Relaxed surfaces of Pt4Co5Mn (C2)

Miller indices refer to the conventional cell with roughly a = 9.1 Å, b = 5.4 Å, c = 10.7 Å, beta = 89.2°. A slab's termination, or an adsorbate's site, needn't be the most stable one. Unless it was free, the lattice is the bulk crystal's, which may come from another functional.

A (001) slab (10 Co, 2 Mn and 8 Pt atoms, net moment 31.3 μB), relaxed in r2SCAN with the first 4 atoms held:
20
Lattice="5.2912 0 0 2.5458 4.6385 0 0 0 22.8801" pbc="T T F"
Co 5.403 1.468 11.304
Pt 2.754 1.598 11.289
Co 6.743 3.933 11.344
Co 3.897 3.956 11.368
Mn 5.394 1.668 6.992
Pt 6.71 3.987 7.156
Pt 2.749 1.641 7.254
Co 3.998 3.976 7.358
Co 4.15 0.722 9.339
Co 1.303 0.753 9.301
Co 2.653 3.226 9.312
Pt 5.304 3.093 9.354
Pt 5.328 3.139 13.396
Pt 1.432 0.826 13.508
Mn 4.059 0.814 13.517
Co 2.692 3.19 13.475
Co 6.576 2.39 15.544
Co 2.667 0.017 15.661
Pt 5.286 0.019 15.702
Pt 3.897 2.341 15.666

A (11-1) slab (30 Co, 6 Mn and 24 Pt atoms, net moment 93.5 μB), relaxed in r2SCAN with the first 20 atoms held:
60
Lattice="5.2912 0 0 2.557 11.7332 0 0 0 25.5277" pbc="T T F"
Co 3.698 4.214 11.381
Co 1.213 4.255 11.388
Pt 5.134 6.528 11.445
Mn 2.479 6.568 11.456
Pt 3.748 8.929 11.564
Co 6.363 8.971 11.593
Co 4.992 11.342 11.725
Pt 7.616 11.304 11.742
Co 1.194 1.798 11.846
Co 3.639 1.81 11.876
Co 2.409 3.413 13.347
Pt 5.083 3.287 13.436
Co 6.424 5.577 13.524
Pt 3.762 5.649 13.591
Co 5.028 7.931 13.694
Pt 2.358 7.978 13.713
Pt 6.245 10.306 13.835
Mn 3.609 10.326 13.851
Pt 2.338 0.916 14.034
Co 4.98 0.849 14.146
Mn 5.26 8.455 7.055
Pt 2.654 8.448 7.181
Co 6.405 5.99 7.263
Co 3.849 6.09 7.307
Pt 6.522 10.817 7.283
Co 3.789 10.825 7.437
Pt 2.553 1.392 7.475
Co 5.176 1.402 7.498
Co 1.148 3.542 7.78
Co 3.808 3.597 7.771
Co 5.093 5.219 9.178
Pt 2.482 5.14 9.25
Co 3.845 7.451 9.273
Pt 6.47 7.513 9.316
Co 2.45 9.795 9.411
Pt 5.087 9.808 9.428
Pt 1.146 0.43 9.597
Mn 3.797 0.418 9.582
Pt 5.077 2.736 9.843
Co 2.439 2.689 9.908
Co 0.97 2.36 15.622
Co 3.785 2.403 15.623
Pt 2.399 4.634 15.67
Mn 5.032 4.723 15.724
Pt 6.313 7.066 15.838
Co 3.657 7.067 15.861
Pt 4.888 9.395 15.976
Co 2.261 9.478 15.98
Co 6.278 11.702 16.04
Co 3.443 11.681 16.082
Co 5.014 1.537 17.534
Pt 2.386 1.483 17.667
Co 3.712 3.692 17.756
Pt 1.002 3.763 17.835
Co 2.317 6.031 17.812
Pt 4.863 6.047 17.993
Pt 3.419 8.398 18.076
Co 4.662 10.785 18.061
Mn 6.097 8.379 18.238
Pt 7.294 10.771 18.175

A (201) slab (30 Co, 6 Mn and 24 Pt atoms, net moment 93.5 μB), relaxed in r2SCAN with the first 20 atoms held:
60
Lattice="5.3901 0 0 -2.695 11.5713 0 0 0 25.5714" pbc="T T F"
Co 2.645 9.634 11.362
Pt -0.027 9.711 11.405
Co 1.384 7.466 11.533
Mn -1.348 7.405 11.568
Pt 0.036 5.117 11.784
Pt 2.696 5.117 11.784
Co 1.384 2.769 12.035
Mn 4.042 2.829 12.001
Pt -0.027 0.523 12.163
Co 2.645 0.601 12.206
Co -1.276 10.524 13.631
Co 1.207 10.573 13.581
Pt 0 8.232 13.677
Pt 2.694 8.292 13.652
Co -1.336 5.932 13.934
Co 1.359 6.008 13.856
Pt -0.001 3.648 14.138
Pt 2.695 3.708 14.113
Co 1.419 1.415 14.159
Co 3.902 1.367 14.209
Mn 1.356 5.701 7.158
Pt 2.622 8.019 7.226
Co -1.32 5.761 7.415
Co -0.106 8.083 7.433
Mn 1.356 1.205 7.61
Pt 0.012 3.512 7.574
Pt 2.76 3.492 7.586
Co 4.125 1.112 7.862
Pt -0.032 10.538 7.935
Co 2.633 10.485 8.038
Pt 0.022 6.545 9.438
Co 1.416 8.837 9.415
Co -1.501 8.878 9.374
Pt 2.682 6.508 9.465
Co 1.378 4.195 9.712
Co 4.06 4.274 9.653
Pt 2.684 1.895 9.904
Pt 0.018 1.991 9.887
Co -1.491 11.232 9.978
Co 1.424 11.285 9.971
Co -0.032 11.323 15.598
Pt 2.681 11.403 15.608
Mn 1.345 9.121 15.836
Co -1.294 9.198 15.797
Pt -0.004 6.838 15.99
Pt 2.714 6.85 16.004
Mn 1.34 4.548 16.245
Co 4.069 4.501 16.251
Pt 2.647 2.228 16.386
Co -0.054 2.287 16.4
Co 1.27 0.61 17.718
Co 4.068 0.609 17.723
Pt 0.008 9.949 17.93
Pt 2.718 9.886 17.929
Co -1.319 7.69 18.039
Co 1.361 7.659 18.092
Co 4.124 3.142 18.238
Co 1.187 3.085 18.315
Pt 2.697 5.338 18.346
Pt -0.009 5.406 18.333

A (110) slab (30 Co, 6 Mn and 24 Pt atoms, net moment 93.6 μB), relaxed in r2SCAN with the first 20 atoms held:
60
Lattice="5.2912 0 0 -0.1884 10.7293 0 0 0 27.4071" pbc="T T F"
Pt 2.338 4.321 11.778
Pt 2.389 8.405 11.82
Mn 5.025 8.446 11.814
Co 4.98 4.304 11.908
Mn 1.051 2.115 12.528
Pt 3.688 2.091 12.522
Co 0.953 6.254 12.676
Co 3.759 6.294 12.666
Co 2.283 10.583 13.331
Pt 4.904 10.633 13.33
Co 0.894 4.242 14.081
Co 3.74 4.218 14.058
Pt 1.016 8.446 14.139
Co 3.678 8.353 14.106
Pt 2.314 2.132 14.843
Co 4.981 2.16 14.812
Co 4.955 6.296 14.799
Pt 2.338 6.215 14.93
Pt 3.549 10.609 15.619
Co 0.872 10.659 15.629
Mn 2.451 8.549 7.129
Pt 5.132 8.317 7.218
Pt 5.042 4.417 7.292
Co 2.404 4.413 7.427
Mn 3.843 2.14 7.758
Pt 1.221 2.195 7.896
Co 3.622 6.337 8.112
Co 1.212 6.372 8.128
Pt 2.605 0.006 8.602
Co 5.077 10.586 8.577
Co 1.126 8.461 9.449
Co 1.153 4.263 9.482
Co 3.607 4.28 9.486
Pt 3.73 8.535 9.492
Co 2.418 2.206 10.171
Pt 5.022 2.154 10.182
Co 2.39 6.369 10.245
Pt 5.053 6.281 10.314
Pt 0.997 10.666 10.948
Co 3.605 10.709 10.976
Pt 4.916 4.261 16.386
Co 2.272 4.241 16.514
Mn 2.323 8.388 16.473
Pt 4.976 8.378 16.508
Pt 0.965 2.045 17.154
Mn 3.627 2.036 17.173
Co 1.053 6.264 17.248
Co 3.545 6.214 17.262
Pt 2.131 10.552 17.941
Co 4.806 10.549 18.006
Co 1.018 4.179 18.637
Co 3.479 4.166 18.677
Co 0.896 8.383 18.905
Pt 3.516 8.384 18.882
Co 2.269 6.2 19.277
Co 2.232 2.16 19.409
Pt 4.952 6.168 19.414
Pt 4.824 2.122 19.492
Co 3.439 10.702 20.082
Pt 0.822 10.692 20.21
